Relaxed structures: I4/mmm Ba2HfS4(001) on R-3m BaGeF6(10-10)

2 cells of Ba2HfS4(001) on 1 of BaGeF6(10-10), with [110] along [0001]; the film is strained by +4.5% and +1.4% in the plane and −1.3% along its normal. The learned potential PET-MAD placed the film on the substrate, for up to three pairs of terminations. DFT then relaxed up to 6 Å on each side of the interface, with the rest of the substrate held and the rest of the film rigid, and the same atoms of each slab alone.

The interface (21 Ba, 54 F, 9 Ge, 6 Hf and 24 S atoms), relaxed in r2SCAN+rVV10:
114
Lattice="7.0581 0 0 0 7.2708 0 0 0 56" pbc="T T F"
F 4.658 -0.001 6.984
F 6.936 1.234 7.66
F 6.95 6.05 7.654
Ge 5.839 0.001 8.326
Ba 2.263 0.004 8.522
F 4.759 1.268 9.1
F 0.053 3.642 9.128
F 4.768 5.995 9.094
F 2.269 2.406 9.685
F 2.269 4.872 9.689
F 6.872 0.002 9.847
Ge 1.195 3.638 10.473
Ba 4.772 3.637 10.518
F 2.435 0.002 11.212
F 0.179 2.378 11.274
F 0.178 4.895 11.278
F 4.593 1.245 11.919
F 2.341 3.635 11.867
F 4.596 6.026 11.917
Ba 7.042 0.003 12.606
Ge 3.525 7.27 12.657
F 4.803 3.635 13.299
F 2.45 1.254 13.372
F 2.45 6.017 13.372
F 6.961 2.381 14.023
F 6.961 4.889 14.023
F 4.608 0 14.096
Ba 2.353 3.635 14.747
Ge 5.882 3.635 14.747
F 0.098 0 15.398
F 4.803 2.381 15.471
F 4.803 4.889 15.471
F 2.255 1.254 16.122
F 2.255 6.017 16.122
F 6.961 3.635 16.195
Ge 1.176 0 16.846
Ba 4.705 0 16.846
F 2.45 3.635 17.497
F 0.098 1.254 17.57
F 0.098 6.017 17.57
F 4.608 2.381 18.221
F 4.608 4.889 18.221
F 2.255 0 18.294
Ba 0 3.635 18.945
Ge 3.529 3.635 18.945
F 4.803 0 19.596
F 2.45 2.381 19.669
F 2.45 4.889 19.669
F 6.961 1.254 20.32
F 6.961 6.017 20.32
F 4.608 3.635 20.392
Ge 5.882 7.263 21.042
Ba 2.347 0.009 21.055
F 4.801 6.008 21.737
F 4.801 1.24 21.766
F 0.015 3.73 21.852
F 2.153 2.441 22.358
F 2.194 4.956 22.499
F 6.953 7.262 22.489
Ba 4.645 3.593 23.134
Ge 1.167 3.673 23.244
F 2.528 0.161 23.783
F 0.087 2.415 23.986
F 0.132 4.883 24.104
F 4.601 5.945 24.395
F 4.739 1.204 24.581
F 2.324 3.542 24.573
Ge 3.606 7.194 25.211
Ba 0.134 0.099 25.29
F 2.432 6.015 25.853
F 2.703 1.177 26.122
F 4.757 7.004 26.598
S 0.261 0.78 28.389
S 3.693 3.971 28.453
Ba 3.627 0.772 28.795
Ba 0.287 4.014 28.863
S 5.506 6.02 30.837
Hf 3.738 4.212 30.9
S 1.959 6.028 30.88
Hf 0.188 0.565 30.954
S 5.5 2.38 31.011
S 1.941 2.398 31.07
Ba 3.727 0.562 33.131
Ba 0.198 4.197 33.131
S 0.195 0.562 33.482
S 3.724 4.198 33.482
S 3.726 0.56 36.189
S 0.197 4.195 36.189
Ba 0.197 0.562 36.541
Ba 3.726 4.197 36.541
Hf 3.726 0.563 38.718
S 1.958 2.377 38.718
S 5.49 2.381 38.717
Hf 0.197 4.198 38.718
S 1.961 6.016 38.717
S 5.488 6.012 38.718
Ba 0.198 0.562 40.894
Ba 3.727 4.197 40.894
S 3.724 0.562 41.245
S 0.195 4.198 41.245
S 0.197 0.56 43.953
S 3.726 4.195 43.953
Ba 3.726 0.562 44.305
Ba 0.197 4.197 44.305
Hf 0.2 0.563 46.522
S 1.963 2.377 46.481
S 5.492 2.378 46.481
Hf 3.729 4.198 46.522
S 1.963 6.014 46.481
S 5.492 6.013 46.481
Ba 3.736 0.56 48.551
Ba 0.207 4.195 48.551
S 0.189 0.555 49.008
S 3.718 4.191 49.008

The strained slab of I4/mmm Ba2HfS4(001) alone (12 Ba, 6 Hf and 24 S atoms), relaxed in r2SCAN+rVV10:
42
Lattice="7.0581 0 0 0 7.2708 0 0 0 33.6" pbc="T T F"
S 0.089 0.359 6.505
S 3.782 4.438 6.505
Ba 3.77 0.39 6.928
Ba 0.107 4.403 6.928
S 1.936 2.398 8.908
Hf 0.173 0.585 8.994
S 5.465 2.398 8.968
Hf 3.698 4.21 8.994
S 1.938 6.035 9.081
S 5.467 6.032 9.148
Ba 3.702 0.581 11.209
Ba 0.173 4.216 11.209
S 0.17 0.582 11.56
S 3.699 4.217 11.56
S 3.7 0.58 14.267
S 0.171 4.215 14.267
Ba 0.171 0.581 14.619
Ba 3.7 4.217 14.619
Hf 3.701 0.582 16.796
S 1.933 2.397 16.796
S 5.465 2.4 16.795
Hf 0.172 4.218 16.796
S 1.936 6.035 16.795
S 5.462 6.032 16.796
Ba 0.173 0.581 18.972
Ba 3.702 4.216 18.972
S 3.699 0.582 19.323
S 0.17 4.217 19.323
S 0.171 0.58 22.031
S 3.7 4.215 22.031
Ba 3.7 0.581 22.383
Ba 0.171 4.217 22.383
Hf 0.175 0.583 24.6
S 1.938 2.397 24.559
S 5.466 2.398 24.559
Hf 3.704 4.218 24.6
S 1.938 6.033 24.559
S 5.467 6.032 24.559
Ba 3.711 0.579 26.629
Ba 0.182 4.215 26.629
S 0.164 0.575 27.086
S 3.693 4.21 27.086
